Relaxed surfaces of Cd2Zn2TeSe3 (C2)

Miller indices refer to the conventional cell with roughly a = 13.4 Å, b = 6.1 Å, c = 6.1 Å, beta = 116.6°. A slab's termination, or an adsorbate's site, needn't be the most stable one. Unless it was free, the lattice is the bulk crystal's, which may come from another functional.

A (30-1) slab (10 Cd, 15 Se, 5 Te and 10 Zn atoms), relaxed in r2SCAN+rVV10:
40
Lattice="6.001 0 0 0 16.9321 0 0 0 22.99" pbc="T T F"
Te 1.715 16.918 6.94
Se 1.643 12.788 7.063
Se 1.364 8.528 7.187
Se 1.488 4.008 7.295
Cd 2.563 6.315 7.743
Zn 2.833 2.122 7.845
Cd 2.768 10.592 7.84
Zn 2.767 14.746 7.815
Cd 0.141 12.684 9.23
Te 4.826 6.315 9.322
Cd 0.191 16.883 9.286
Se 4.671 2.141 9.367
Zn 0.207 4.075 9.355
Zn 0.28 8.525 9.356
Se 4.542 14.796 9.42
Se 4.73 10.441 9.532
Se 1.651 8.517 11.431
Cd 3.084 2.049 11.494
Se 1.462 4.158 11.495
Cd 3.084 6.268 11.496
Zn 3.246 10.413 11.493
Te 1.816 12.624 11.495
Zn 3.246 14.836 11.497
Se 1.651 16.731 11.559
Se 4.73 14.808 13.458
Zn 0.207 4.242 13.635
Se 4.671 6.175 13.623
Se 4.542 10.453 13.57
Zn 0.28 16.724 13.634
Te 4.826 2.002 13.668
Cd 0.191 8.366 13.704
Cd 0.141 12.565 13.76
Zn 2.833 6.195 15.145
Cd 2.768 14.657 15.15
Cd 2.563 2.002 15.247
Zn 2.767 10.503 15.175
Se 1.488 4.309 15.695
Se 1.364 16.721 15.803
Se 1.643 12.461 15.927
Te 1.715 8.331 16.05

A (11-1) slab (6 Cd, 9 Se, 3 Te and 6 Zn atoms), relaxed in r2SCAN+rVV10 with the first 8 atoms held:
24
Lattice="7.2472 0 0 -2.3205 6.9175 0 0 0 25.2192" pbc="T T F"
Se 4.376 0.967 11.436
Cd -0.408 6.879 11.447
Zn 4.384 3.418 11.638
Se -0.542 4.233 11.67
Se 3.089 4.221 13.557
Zn 0.734 3.557 13.662
Cd 3.091 6.856 13.659
Te 0.758 0.946 13.783
Se -0.338 4.399 7.067
Se 4.321 0.667 7.271
Cd 4.712 3.189 7.679
Zn -0.14 6.651 7.833
Se 0.594 0.804 9.288
Zn 5.454 0.135 9.355
Cd 0.574 3.459 9.359
Te 3.167 4.441 9.575
Se -0.449 4.429 15.623
Cd 4.307 3.475 15.826
Se 4.231 0.785 15.884
Zn -0.423 6.872 15.977
Zn 3.521 6.701 17.347
Cd 1.003 3.158 17.367
Se 0.717 0.664 17.972
Te 3.306 4.329 18.302

A (101) slab (10 Cd, 15 Se, 5 Te and 10 Zn atoms), relaxed in r2SCAN+rVV10:
40
Lattice="6.001 0 0 0 16.7627 0 0 0 23.079" pbc="T T F"
Te 1.771 4.271 6.958
Se 1.567 16.689 7.072
Se 1.477 12.595 7.189
Se 1.617 8.697 7.282
Cd 0.305 2.077 7.751
Cd 0.382 6.486 7.807
Zn 0.521 14.683 7.775
Zn 0.374 10.625 7.932
Zn 2.953 4.318 9.297
Zn 3.008 8.512 9.257
Cd 2.866 0.172 9.355
Se 4.29 6.404 9.355
Se 4.479 10.489 9.383
Cd 2.833 12.583 9.442
Se 4.428 2.329 9.52
Te 4.603 14.747 9.477
Se 1.487 4.225 11.319
Zn 0.013 2.238 11.412
Se 1.324 0.151 11.539
Cd 5.883 6.361 11.462
Te 1.664 8.532 11.539
Cd 5.883 10.703 11.617
Zn 0.013 14.826 11.667
Se 1.487 12.839 11.76
Te 4.603 2.317 13.601
Cd 2.833 4.481 13.637
Se 4.428 14.736 13.559
Cd 2.866 0.129 13.724
Se 4.479 6.575 13.696
Se 4.29 10.66 13.724
Zn 3.008 8.552 13.822
Zn 2.953 12.746 13.782
Zn 0.374 6.439 15.147
Zn 0.521 2.381 15.304
Cd 0.382 10.578 15.272
Cd 0.305 14.987 15.328
Se 1.617 8.367 15.797
Se 1.477 4.469 15.89
Se 1.567 0.375 16.007
Te 1.771 12.793 16.121

A (210) slab (10 Cd, 15 Se, 5 Te and 10 Zn atoms), relaxed in r2SCAN+rVV10 with the first 8 atoms held:
40
Lattice="6.0093 0 0 0.1188 16.8353 0 0 0 23.0206" pbc="T T F"
Cd 1.669 7.214 11.418
Se 3.123 9.413 11.398
Cd 1.514 3.078 11.493
Se 3.259 5.084 11.517
Se 2.988 13.501 11.516
Zn 1.595 15.529 11.51
Te 3.064 0.767 11.622
Zn 1.707 11.402 11.593
Se 3.225 13.793 7.044
Te 3.25 4.981 7.111
Se 2.941 0.889 7.151
Se 3.376 9.307 7.193
Cd 2.184 11.535 7.721
Cd 1.893 7.276 7.795
Zn 1.921 2.92 7.856
Zn 2.047 15.686 7.859
Cd 4.557 0.934 9.229
Se 0.038 3.123 9.319
Zn 4.507 9.243 9.333
Cd 4.535 13.641 9.319
Zn 4.561 5.108 9.377
Se 5.894 7.194 9.439
Te 0.093 11.334 9.504
Se 0.267 15.651 9.451
Se 0.127 15.673 13.498
Se 5.908 2.941 13.609
Se 0.259 11.393 13.569
Zn 4.508 4.966 13.675
Te 0.115 7.042 13.721
Cd 4.56 9.349 13.659
Cd 4.605 13.5 13.683
Zn 4.603 0.849 13.779
Cd 1.988 2.977 15.157
Zn 2.18 7.157 15.238
Zn 1.985 11.233 15.21
Cd 2.091 15.604 15.202
Se 3.333 0.875 15.843
Se 3.292 5.126 15.765
Se 3.115 9.246 15.866
Te 3.241 13.283 16.126
